Orthorhombic Sr2CuAgF8 from first principles

Sr2CuAgF8 was derived from CaAgF4 (I4/mcm; itself a constructed crystal) by replacing Ca by Sr, then replacing 50% of the Ag by Cu in an ordered pattern.

Method
We optimised the atoms and lattice with plane-wave r2SCAN in our DFT code, keeping the symmetry. For comparison we relaxed it with the hybrid HSE06 (our DFT code) and PBEsol (our DFT code).

Computing times, on virtual CPUs of a shared Intel Xeon server
Method | k-points | One run
r2SCAN (our DFT code) | 8×8×8 | 3.8 min on 2 CPUs
PBEsol (our DFT code) | 8×8×8 | 2.3 min on 2 CPUs
r2SCAN+D3(BJ) (our DFT code) | 8×8×8 | 3.7 min on 6 CPUs
HSE06 (our DFT code) | 8×8×8 | 2.1 min on 16 CPUs
HSEsol (our DFT code) | 8×8×8 | 4.4 min on 16 CPUs
One run is the wall time to compute the 12-atom cell from scratch, at fixed geometry with those k-points, plus any analysis of its bands, orbitals and charges, which differs between methods.

Bulk Sr2CuAgF8 was computed with parallel spins. At its relaxed geometry under PBEsol, the lower of two antiparallel starts ends within 15 meV per magnetic atom, so the true order is left open.

Structure
The crystal is orthorhombic (Fmmm). Its primitive cell in extended XYZ format, in Å:
12
Lattice="-2.8935 2.8935 5.4293 2.8935 -2.8935 5.4293 2.8276 2.8276 -5.4293" pbc="T T T"
F 0.934 3.828 1.333
F 1.894 -1 4.096
F 1.787 1.041 1.409
F 1.041 1.787 4.02
F 1.894 -1 6.762
F 0.934 3.828 -1.333
F 1.041 1.787 6.838
F 1.787 1.041 -1.409
Sr 0 0 2.715
Sr 0 0 8.144
Cu -0.033 2.861 0
Ag 2.861 -0.033 0

Stability
At 0 K, r2SCAN finds no imaginary vibration at the zone centre.

Properties
Property | r2SCAN | HSE06 | PBEsol
Band gap (eV) | 1.05 | 2.82 | 0.33
Formation energy (eV/atom) | −2.919 | −2.816 | −2.624
Spin moment per atom (μB) | 0.17 | 0.17 | 0.17
Volume per atom (Å³) | 14.81 | 15.06 | 14.70

In r2SCAN the valence edge is mainly F p and Ag d; the conduction edge is mainly Ag d and F p. In VASP, PBEsol converged to another spin state. SOGGA in the program VASP disagrees on the spin moment per atom, giving 0.00 μB.